Relaxed surfaces of Rh3In3Ge4 (Im-3m)

Miller indices refer to the conventional cell with roughly a = 8.9 Å. A slab's termination, or an adsorbate's site, needn't be the most stable one. Unless it was free, the lattice is the bulk crystal's, which may come from another functional.

A (111) slab with C added as an adsorbate (1 C, 24 Ge, 18 In and 18 Rh atoms), relaxed in RPBE with the first 39 atoms held:
61
Lattice="12.9522 0 0 6.4761 11.2169 0 0 0 22.0747" pbc="T T F"
Ge 0 0 6.347
Rh 2.086 1.205 6.947
Rh 10.866 1.205 6.947
Ge 12.952 5.183 6.926
Ge 10.964 8.626 6.926
Ge 14.94 8.626 6.926
Rh 6.476 8.808 6.947
In 4.749 0.808 6.971
In 8.203 0.808 6.971
In 3.074 3.708 6.971
In 9.878 3.708 6.971
In 4.802 6.7 6.971
In 8.15 6.7 6.971
Rh 10.819 6.246 7.625
Rh 15.086 6.246 7.625
Rh 12.952 9.941 7.625
Ge 12.952 2.487 7.697
Ge 8.63 9.974 7.697
Ge 17.275 9.974 7.697
Ge 6.476 3.739 8.534
Ge 12.952 7.478 8.5
Rh 6.476 1.294 9.255
Rh 4.359 4.961 9.255
Rh 8.594 4.961 9.255
Ge 2.074 1.197 9.435
Ge 10.878 1.197 9.435
Ge 6.476 8.822 9.435
In 11.305 4.625 9.787
In 14.599 4.625 9.787
In 9.658 7.478 9.787
In 16.247 7.478 9.787
In 11.305 10.331 9.787
In 14.599 10.331 9.787
Ge 4.402 2.542 10.14
Ge 8.55 2.542 10.14
Ge 6.476 6.134 10.14
Rh 12.952 2.445 10.319
Rh 8.594 9.994 10.319
Rh 17.311 9.994 10.319
Ge 19.42 11.212 11.016
Ge 12.963 7.484 11.059
Ge 8.911 5.145 11.819
Ge 6.415 1.306 11.912
Ge 4.338 4.902 11.912
Rh 12.953 5.029 11.964
Rh 10.832 8.704 11.964
Rh 15.089 8.712 11.964
In 11.221 2.906 12.539
In 8.127 8.265 12.539
In 9.455 0.08 12.558
Rh 4.245 2.451 12.641
Rh 8.518 2.7 12.642
In 14.592 2.914 12.622
Rh 6.597 6.026 12.642
Ge 14.954 6.328 12.632
In 4.797 8.148 12.558
Ge 12.957 9.787 12.632
In 9.819 11.18 12.622
Ge 11.095 6.406 12.795
C 7.401 4.273 12.958
Ge 5.94 3.429 14.023

A (111) slab with C added as an adsorbate (1 C, 24 Ge, 18 In and 18 Rh atoms), relaxed in RPBE with the first 39 atoms held:
61
Lattice="12.9522 0 0 6.4761 11.2169 0 0 0 22.0747" pbc="T T F"
Ge 0 0 6.347
Rh 2.086 1.205 6.947
Rh 10.866 1.205 6.947
Ge 12.952 5.183 6.926
Ge 10.964 8.626 6.926
Ge 14.94 8.626 6.926
Rh 6.476 8.808 6.947
In 4.749 0.808 6.971
In 8.203 0.808 6.971
In 3.074 3.708 6.971
In 9.878 3.708 6.971
In 4.802 6.7 6.971
In 8.15 6.7 6.971
Rh 10.819 6.246 7.625
Rh 15.086 6.246 7.625
Rh 12.952 9.941 7.625
Ge 12.952 2.487 7.697
Ge 8.63 9.974 7.697
Ge 17.275 9.974 7.697
Ge 6.476 3.739 8.534
Ge 12.952 7.478 8.5
Rh 6.476 1.294 9.255
Rh 4.359 4.961 9.255
Rh 8.594 4.961 9.255
Ge 2.074 1.197 9.435
Ge 10.878 1.197 9.435
Ge 6.476 8.822 9.435
In 11.305 4.625 9.787
In 14.599 4.625 9.787
In 9.658 7.478 9.787
In 16.247 7.478 9.787
In 11.305 10.331 9.787
In 14.599 10.331 9.787
Ge 4.402 2.542 10.14
Ge 8.55 2.542 10.14
Ge 6.476 6.134 10.14
Rh 12.952 2.445 10.319
Rh 8.594 9.994 10.319
Rh 17.311 9.994 10.319
Ge 6.474 11.202 11.014
Ge 12.942 7.526 11.091
Ge 4.249 4.884 11.826
Ge 6.496 1.315 11.857
Ge 8.552 4.968 11.88
Rh 13.027 5.069 11.973
Rh 10.804 8.7 11.957
Rh 15.051 8.794 11.979
C 15.225 5.083 12.229
In 1.703 2.735 12.537
In 3.367 0.003 12.6
In 9.592 0.069 12.582
Rh 8.585 2.553 12.63
In 11.255 2.953 12.574
Rh 6.347 6.104 12.601
Ge 10.927 6.296 12.557
In 8.093 8.195 12.583
In 17.692 8.242 12.567
Ge 12.896 9.907 12.584
Rh 4.434 2.503 12.668
Ge 14.624 6.691 13.172
Ge 6.498 3.715 13.338

A (111) slab (24 Ge, 18 In and 18 Rh atoms), relaxed in RPBE with the first 39 atoms held:
60
Lattice="12.9522 0 0 6.4761 11.2169 0 0 0 22.0747" pbc="T T F"
Ge 0 0 6.347
Rh 2.086 1.205 6.947
Rh 10.866 1.205 6.947
Ge 12.952 5.183 6.926
Ge 10.964 8.626 6.926
Ge 14.94 8.626 6.926
Rh 6.476 8.808 6.947
In 4.749 0.808 6.971
In 8.203 0.808 6.971
In 3.074 3.708 6.971
In 9.878 3.708 6.971
In 4.802 6.7 6.971
In 8.15 6.7 6.971
Rh 10.819 6.246 7.625
Rh 15.086 6.246 7.625
Rh 12.952 9.941 7.625
Ge 12.952 2.487 7.697
Ge 8.63 9.974 7.697
Ge 17.275 9.974 7.697
Ge 6.476 3.739 8.534
Ge 12.952 7.478 8.5
Rh 6.476 1.294 9.255
Rh 4.359 4.961 9.255
Rh 8.594 4.961 9.255
Ge 2.074 1.197 9.435
Ge 10.878 1.197 9.435
Ge 6.476 8.822 9.435
In 11.305 4.625 9.787
In 14.599 4.625 9.787
In 9.658 7.478 9.787
In 16.247 7.478 9.787
In 11.305 10.331 9.787
In 14.599 10.331 9.787
Ge 4.402 2.542 10.14
Ge 8.55 2.542 10.14
Ge 6.476 6.134 10.14
Rh 12.952 2.445 10.319
Rh 8.594 9.994 10.319
Rh 17.311 9.994 10.319
Ge 0 0 11.033
Ge 12.951 7.477 11.066
Ge 6.476 1.258 11.873
Ge 4.328 4.979 11.873
Ge 8.624 4.979 11.873
Rh 12.953 5.013 11.947
Rh 10.817 8.711 11.947
Rh 15.087 8.71 11.948
In 3.394 0.031 12.6
In 9.557 0.03 12.601
Rh 4.391 2.535 12.624
Rh 8.562 2.534 12.624
In 1.724 2.924 12.6
In 11.228 2.926 12.601
Rh 6.476 6.148 12.624
Ge 10.971 6.334 12.637
Ge 14.934 6.335 12.636
In 4.804 8.262 12.601
In 8.148 8.261 12.601
Ge 12.953 9.765 12.636
Ge 6.477 3.739 13.237

A (111) slab with CH3 added as an adsorbate (1 C, 24 Ge, 3 H, 18 In and 18 Rh atoms), relaxed in RPBE with the first 39 atoms held:
64
Lattice="12.9522 0 0 6.4761 11.2169 0 0 0 22.0747" pbc="T T F"
Ge 0 0 6.347
Rh 2.086 1.205 6.947
Rh 10.866 1.205 6.947
Ge 12.952 5.183 6.926
Ge 10.964 8.626 6.926
Ge 14.94 8.626 6.926
Rh 6.476 8.808 6.947
In 4.749 0.808 6.971
In 8.203 0.808 6.971
In 3.074 3.708 6.971
In 9.878 3.708 6.971
In 4.802 6.7 6.971
In 8.15 6.7 6.971
Rh 10.819 6.246 7.625
Rh 15.086 6.246 7.625
Rh 12.952 9.941 7.625
Ge 12.952 2.487 7.697
Ge 8.63 9.974 7.697
Ge 17.275 9.974 7.697
Ge 6.476 3.739 8.534
Ge 12.952 7.478 8.5
Rh 6.476 1.294 9.255
Rh 4.359 4.961 9.255
Rh 8.594 4.961 9.255
Ge 2.074 1.197 9.435
Ge 10.878 1.197 9.435
Ge 6.476 8.822 9.435
In 11.305 4.625 9.787
In 14.599 4.625 9.787
In 9.658 7.478 9.787
In 16.247 7.478 9.787
In 11.305 10.331 9.787
In 14.599 10.331 9.787
Ge 4.402 2.542 10.14
Ge 8.55 2.542 10.14
Ge 6.476 6.134 10.14
Rh 12.952 2.445 10.319
Rh 8.594 9.994 10.319
Rh 17.311 9.994 10.319
Ge 19.425 11.215 11.038
Ge 12.923 7.461 11.092
Ge 6.47 1.242 11.872
Ge 4.311 4.982 11.872
Ge 8.673 5.007 11.885
Rh 12.922 5.018 11.935
Rh 10.807 8.682 11.935
Rh 15.076 8.704 11.943
In 3.422 0.017 12.607
In 9.546 0.019 12.619
Rh 4.393 2.536 12.618
Rh 8.559 2.527 12.623
In 11.224 2.92 12.575
In 1.726 2.954 12.607
Rh 6.468 6.149 12.623
In 4.789 8.257 12.619
In 8.14 8.261 12.575
Ge 14.892 6.332 12.66
Ge 12.93 9.73 12.661
Ge 10.957 6.326 12.881
Ge 6.484 3.744 13.21
C 10.801 6.236 14.903
H 10.784 5.192 15.241
H 9.896 6.756 15.242
H 11.688 6.74 15.312

A (111) slab with CH3 added as an adsorbate (1 C, 24 Ge, 3 H, 18 In and 18 Rh atoms), relaxed in RPBE with the first 39 atoms held:
64
Lattice="12.9522 0 0 6.4761 11.2169 0 0 0 22.0747" pbc="T T F"
Ge 0 0 6.347
Rh 2.086 1.205 6.947
Rh 10.866 1.205 6.947
Ge 12.952 5.183 6.926
Ge 10.964 8.626 6.926
Ge 14.94 8.626 6.926
Rh 6.476 8.808 6.947
In 4.749 0.808 6.971
In 8.203 0.808 6.971
In 3.074 3.708 6.971
In 9.878 3.708 6.971
In 4.802 6.7 6.971
In 8.15 6.7 6.971
Rh 10.819 6.246 7.625
Rh 15.086 6.246 7.625
Rh 12.952 9.941 7.625
Ge 12.952 2.487 7.697
Ge 8.63 9.974 7.697
Ge 17.275 9.974 7.697
Ge 6.476 3.739 8.534
Ge 12.952 7.478 8.5
Rh 6.476 1.294 9.255
Rh 4.359 4.961 9.255
Rh 8.594 4.961 9.255
Ge 2.074 1.197 9.435
Ge 10.878 1.197 9.435
Ge 6.476 8.822 9.435
In 11.305 4.625 9.787
In 14.599 4.625 9.787
In 9.658 7.478 9.787
In 16.247 7.478 9.787
In 11.305 10.331 9.787
In 14.599 10.331 9.787
Ge 4.402 2.542 10.14
Ge 8.55 2.542 10.14
Ge 6.476 6.134 10.14
Rh 12.952 2.445 10.319
Rh 8.594 9.994 10.319
Rh 17.311 9.994 10.319
Ge 6.479 11.21 11.034
Ge 12.959 7.482 11.066
Ge 6.543 1.306 11.853
Ge 4.324 4.994 11.865
Ge 8.613 4.976 11.899
Rh 10.829 8.714 11.946
Rh 15.088 8.717 11.946
Rh 12.94 5.008 11.958
In 11.225 2.902 12.524
In 3.395 0.042 12.59
In 9.571 0.046 12.586
Rh 4.42 2.548 12.62
In 1.746 2.943 12.607
Rh 6.464 6.169 12.613
Ge 10.968 6.336 12.637
In 4.805 8.277 12.589
In 8.169 8.255 12.632
Ge 12.963 9.784 12.644
Ge 14.922 6.337 12.652
Rh 8.6 2.562 12.863
Ge 6.464 3.783 13.256
C 9.112 3.045 14.937
H 8.984 4.112 15.158
H 10.116 2.736 15.255
H 8.379 2.461 15.513
